Relaxed structures from a DFT study of atomic Br adsorbed on bare Ru(0001)

They can include metastable forms and reference structures, such as a clean host or a free molecule. Learned potentials proposed many of the starting structures, and made any amorphous part.

A slab (BrRu64), relaxed in r2SCAN+rVV10 with the first 32 atoms held:
65
Lattice="10.788 0 0 -5.394 9.3427 0 0 0 23" pbc="T T F"
Ru 0 1.557 5
Ru 2.697 1.557 5
Ru 5.394 1.557 5
Ru 8.091 1.557 5
Ru -1.349 3.893 5
Ru 1.349 3.893 5
Ru 4.045 3.893 5
Ru 6.743 3.893 5
Ru -2.697 6.229 5
Ru 0 6.229 5
Ru 2.697 6.229 5
Ru 5.394 6.229 5
Ru -4.045 8.564 5
Ru -1.349 8.564 5
Ru 1.349 8.564 5
Ru 4.045 8.564 5
Ru 1.349 0.779 7.126
Ru 4.045 0.779 7.126
Ru 6.743 0.779 7.126
Ru 9.44 0.779 7.126
Ru 0 3.114 7.126
Ru 2.697 3.114 7.126
Ru 5.394 3.114 7.126
Ru 8.091 3.114 7.126
Ru -1.349 5.45 7.126
Ru 1.349 5.45 7.126
Ru 4.045 5.45 7.126
Ru 6.743 5.45 7.126
Ru -2.697 7.786 7.126
Ru 0 7.786 7.126
Ru 2.697 7.786 7.126
Ru 5.394 7.786 7.126
Ru 0.012 1.549 9.248
Ru 2.707 1.549 9.247
Ru -1.341 3.89 9.246
Ru 1.358 3.888 9.246
Ru 4.058 3.889 9.247
Ru 6.751 3.878 9.248
Ru -2.683 6.221 9.244
Ru 0.007 6.224 9.246
Ru 2.71 6.223 9.248
Ru 5.399 6.221 9.246
Ru -4.036 8.565 9.247
Ru -1.332 8.565 9.248
Ru 4.047 8.564 9.246
Ru 5.4 1.554 9.251
Ru 8.105 1.554 9.253
Ru 1.359 8.554 9.253
Ru 1.356 0.814 11.296
Ru 4.061 0.788 11.294
Ru 6.75 0.775 11.297
Ru 9.438 0.789 11.294
Ru 0.004 3.112 11.296
Ru 2.7 3.113 11.296
Ru 5.393 3.097 11.294
Ru 8.104 3.099 11.293
Ru -1.311 5.429 11.292
Ru 1.353 5.448 11.296
Ru 4.02 5.426 11.295
Ru 6.749 5.44 11.306
Ru -2.683 7.786 11.306
Ru 0.02 7.783 11.293
Ru 2.688 7.783 11.294
Ru 5.394 7.786 11.308
Br -4.046 7.008 13.372

A slab (BrRu64), relaxed in rev-vdW-DF2 with the first 32 atoms held:
65
Lattice="10.8452 0 0 -5.4226 9.3922 0 0 0 23.1219" pbc="T T F"
Ru 0 1.565 5.027
Ru 2.711 1.565 5.027
Ru 5.423 1.565 5.027
Ru 8.134 1.565 5.027
Ru -1.356 3.914 5.027
Ru 1.356 3.914 5.027
Ru 4.066 3.914 5.027
Ru 6.779 3.914 5.027
Ru -2.711 6.262 5.027
Ru 0 6.262 5.027
Ru 2.711 6.262 5.027
Ru 5.423 6.262 5.027
Ru -4.066 8.609 5.027
Ru -1.356 8.609 5.027
Ru 1.356 8.609 5.027
Ru 4.066 8.609 5.027
Ru 1.356 0.783 7.164
Ru 4.066 0.783 7.164
Ru 6.779 0.783 7.164
Ru 9.49 0.783 7.164
Ru 0 3.131 7.164
Ru 2.711 3.131 7.164
Ru 5.423 3.131 7.164
Ru 8.134 3.131 7.164
Ru -1.356 5.479 7.164
Ru 1.356 5.479 7.164
Ru 4.066 5.479 7.164
Ru 6.779 5.479 7.164
Ru -2.711 7.827 7.164
Ru 0 7.827 7.164
Ru 2.711 7.827 7.164
Ru 5.423 7.827 7.164
Ru 0.012 1.558 9.293
Ru 2.715 1.561 9.294
Ru 5.434 1.561 9.294
Ru 8.136 1.558 9.295
Ru -1.349 3.915 9.295
Ru 1.37 3.914 9.296
Ru 4.074 3.904 9.299
Ru 6.777 3.914 9.293
Ru -2.702 6.254 9.295
Ru 0.007 6.254 9.294
Ru 2.715 6.26 9.298
Ru 5.434 6.26 9.299
Ru -4.062 8.608 9.294
Ru -1.348 8.605 9.293
Ru 1.366 8.607 9.294
Ru 4.073 8.597 9.296
Ru 1.391 0.762 11.354
Ru 4.069 0.781 11.356
Ru 6.749 0.759 11.356
Ru 9.494 0.77 11.367
Ru 0.013 3.132 11.367
Ru 2.728 3.128 11.354
Ru 5.413 3.128 11.354
Ru 8.127 3.134 11.369
Ru -1.35 5.515 11.357
Ru 1.367 5.488 11.355
Ru 4.072 5.476 11.357
Ru 6.776 5.488 11.354
Ru -2.71 7.825 11.356
Ru 0.001 7.826 11.356
Ru 2.708 7.812 11.355
Ru 5.433 7.813 11.354
Br 9.487 2.348 13.431

A slab (BrRu64), relaxed in vdW-DF2 with the first 32 atoms held:
65
Lattice="11.1785 0 0 -5.5893 9.6809 0 0 0 23.8326" pbc="T T F"
Ru 0 1.613 5.181
Ru 2.795 1.613 5.181
Ru 5.589 1.613 5.181
Ru 8.384 1.613 5.181
Ru -1.398 4.034 5.181
Ru 1.398 4.034 5.181
Ru 4.191 4.034 5.181
Ru 6.987 4.034 5.181
Ru -2.795 6.455 5.181
Ru 0 6.455 5.181
Ru 2.795 6.455 5.181
Ru 5.589 6.455 5.181
Ru -4.191 8.874 5.181
Ru -1.398 8.874 5.181
Ru 1.398 8.874 5.181
Ru 4.191 8.874 5.181
Ru 1.398 0.807 7.384
Ru 4.191 0.807 7.384
Ru 6.987 0.807 7.384
Ru 9.782 0.807 7.384
Ru 0 3.227 7.384
Ru 2.795 3.227 7.384
Ru 5.589 3.227 7.384
Ru 8.384 3.227 7.384
Ru -1.398 5.647 7.384
Ru 1.398 5.647 7.384
Ru 4.191 5.647 7.384
Ru 6.987 5.647 7.384
Ru -2.795 8.068 7.384
Ru 0 8.068 7.384
Ru 2.795 8.068 7.384
Ru 5.589 8.068 7.384
Ru 0.012 1.607 9.58
Ru 2.797 1.61 9.579
Ru 5.6 1.609 9.579
Ru 8.385 1.607 9.582
Ru -1.392 4.036 9.582
Ru 1.409 4.034 9.586
Ru 4.199 4.024 9.585
Ru 6.986 4.034 9.583
Ru -2.786 6.447 9.579
Ru 0.006 6.447 9.579
Ru 2.797 6.452 9.583
Ru 5.601 6.452 9.585
Ru -4.188 8.873 9.578
Ru -1.391 8.87 9.578
Ru 1.406 8.872 9.579
Ru 4.197 8.863 9.586
Ru 1.436 0.784 11.698
Ru 4.194 0.805 11.702
Ru 6.952 0.781 11.7
Ru 9.785 0.79 11.713
Ru 0.017 3.231 11.714
Ru 2.812 3.225 11.701
Ru 5.578 3.224 11.701
Ru 8.373 3.233 11.716
Ru 4.196 5.644 11.703
Ru -1.393 5.689 11.701
Ru 1.409 5.658 11.702
Ru 6.983 5.658 11.701
Ru -2.793 8.066 11.702
Ru 0 8.067 11.702
Ru 2.79 8.051 11.702
Ru 5.6 8.053 11.701
Br 9.778 2.421 13.905

A slab (BrRu64), relaxed in RPBE with the first 32 atoms held:
65
Lattice="10.939 0 0 -5.4695 9.4735 0 0 0 23.322" pbc="T T F"
Ru 0 1.579 5.07
Ru 2.735 1.579 5.07
Ru 5.47 1.579 5.07
Ru 8.204 1.579 5.07
Ru -1.368 3.947 5.07
Ru 1.368 3.947 5.07
Ru 4.102 3.947 5.07
Ru 6.837 3.947 5.07
Ru -2.735 6.316 5.07
Ru 0 6.316 5.07
Ru 2.735 6.316 5.07
Ru 5.469 6.316 5.07
Ru -4.102 8.684 5.07
Ru -1.368 8.684 5.07
Ru 1.368 8.684 5.07
Ru 4.102 8.684 5.07
Ru 1.368 0.79 7.226
Ru 4.102 0.79 7.226
Ru 6.837 0.79 7.226
Ru 9.572 0.79 7.226
Ru 0 3.158 7.226
Ru 2.735 3.158 7.226
Ru 5.469 3.158 7.226
Ru 8.204 3.158 7.226
Ru -1.368 5.526 7.226
Ru 1.368 5.526 7.226
Ru 4.102 5.526 7.226
Ru 6.837 5.526 7.226
Ru -2.735 7.895 7.226
Ru 0 7.895 7.226
Ru 2.735 7.895 7.226
Ru 5.47 7.895 7.226
Ru 0.012 1.571 9.374
Ru 2.739 1.575 9.375
Ru 5.481 1.574 9.376
Ru 8.207 1.572 9.376
Ru -1.361 3.949 9.376
Ru 1.381 3.948 9.379
Ru 4.11 3.938 9.381
Ru 6.837 3.947 9.376
Ru -2.725 6.308 9.376
Ru 0.007 6.308 9.375
Ru 2.739 6.314 9.379
Ru 5.482 6.314 9.381
Ru -4.097 8.682 9.375
Ru -1.36 8.68 9.373
Ru 1.377 8.681 9.375
Ru 4.108 8.672 9.379
Ru 1.404 0.768 11.447
Ru 4.104 0.788 11.45
Ru 6.807 0.765 11.449
Ru 2.753 3.156 11.448
Ru 5.458 3.155 11.448
Ru 1.38 5.537 11.449
Ru 6.833 5.537 11.448
Ru -1.361 5.564 11.449
Ru -2.733 7.893 11.45
Ru 0.001 7.894 11.45
Ru 2.731 7.878 11.449
Ru 5.481 7.879 11.448
Ru 9.576 0.78 11.463
Ru 0.01 3.158 11.463
Ru 8.201 3.159 11.465
Ru 4.107 5.523 11.45
Br 9.568 2.369 13.566
